Relaxed surfaces of PrAl2Si2 (P-3m1)

Miller indices refer to the conventional cell with roughly a = 4.2 Å, c = 6.9 Å. A slab's termination, or an adsorbate's site, needn't be the most stable one. Unless it was free, the lattice is the bulk crystal's, which may come from another functional.

A (10-11) slab (10 Al, 5 Pr and 10 Si atoms), relaxed in r2SCAN:
25
Lattice="4.2177 0 0 2.1089 7.8255 0 0 0 30.4454" pbc="T T F"
Al 2.109 1.628 8.266
Si 4.218 0.473 8.55
Si 2.109 3.964 8.813
Pr 4.218 6.128 8.884
Al 4.218 2.836 9.739
Al 2.109 7.76 11.018
Si 4.218 6.627 11.802
Pr 2.109 4.369 12.011
Si 4.218 2.154 12.185
Al 2.109 1.046 12.981
Al 4.218 6.067 14.24
Si 2.109 4.948 15.02
Pr 4.218 2.711 15.223
Si 2.109 0.473 15.426
Al 2.109 7.18 16.206
Al 2.109 4.375 17.465
Si 4.218 3.268 18.26
Pr 2.109 1.053 18.435
Si 2.109 6.62 18.643
Al 4.218 5.487 19.427
Al 4.218 2.585 20.706
Si 2.109 1.457 21.632
Pr 2.109 7.119 21.561
Si 4.218 4.948 21.896
Al 2.109 3.794 22.18

A (0001) slab (4 Al, 2 Pr and 4 Si atoms), relaxed in r2SCAN:
10
Lattice="4.2177 0 0 -2.1089 3.6527 0 0 0 27.5007" pbc="T T F"
Al 2.109 1.218 7.926
Si 0 2.435 8.223
Pr 0 0 10.297
Si 2.109 1.218 12.171
Al 0 2.435 12.799
Al 2.109 1.218 14.702
Si 0 2.435 15.33
Pr 0 0 17.204
Si 2.109 1.218 19.278
Al 0 2.435 19.574

A (10-12) slab (12 Al, 6 Pr and 12 Si atoms), relaxed in r2SCAN:
30
Lattice="4.2177 0 0 0 10.063 0 0 0 29.183" pbc="T T F"
Si 2.109 2.413 7.813
Al 0 1.027 8.101
Pr 0 4.5 8.28
Al 0 8.354 8.37
Si 2.109 6.934 8.612
Si 0 9.962 10.414
Al 2.109 8.575 10.588
Pr 2.109 1.998 10.826
Al 2.109 5.616 10.824
Si 0 4.273 11.275
Si 2.109 7.301 12.778
Al 0 5.977 13.145
Pr 0 9.482 13.376
Al 0 2.968 13.452
Si 2.109 1.645 13.875
Si 0 4.679 15.308
Al 2.109 3.356 15.731
Pr 2.109 6.905 15.807
Al 2.109 0.347 16.038
Si 0 9.086 16.405
Si 2.109 2.051 17.908
Al 0 0.708 18.359
Pr 0 4.326 18.357
Al 0 7.812 18.595
Si 2.109 6.425 18.769
Si 0 9.453 20.571
Al 2.109 8.033 20.813
Pr 2.109 1.824 20.903
Al 2.109 5.297 21.082
Si 0 3.91 21.37

A (10-13) slab (12 Al, 6 Pr and 12 Si atoms), relaxed in r2SCAN:
30
Lattice="4.2177 0 0 2.1089 12.9605 0 0 0 27.2001" pbc="T T F"
Si 2.109 1.631 7.862
Al 4.218 0.344 8.131
Pr 4.218 3.565 8.733
Si 2.109 5.79 9.481
Al 4.218 7.2 9.514
Si 2.109 11.29 9.579
Al 4.218 9.907 9.66
Pr 2.109 0.46 10.692
Al 2.109 4.048 11.403
Si 4.218 2.636 11.592
Al 2.109 7.049 11.709
Si 4.218 8.457 11.779
Pr 2.109 10.462 12.567
Al 4.218 0.918 13.471
Si 2.109 5.376 13.598
Si 4.218 12.494 13.602
Al 4.218 3.992 13.729
Pr 4.218 7.409 14.633
Si 2.109 9.414 15.421
Al 4.218 10.821 15.491
Si 4.218 2.274 15.608
Al 2.109 0.863 15.797
Pr 2.109 4.45 16.508
Al 2.109 7.964 17.54
Si 4.218 6.581 17.622
Al 2.109 10.671 17.687
Si 4.218 12.081 17.719
Pr 4.218 1.345 18.467
Al 4.218 4.566 19.069
Si 2.109 3.279 19.338
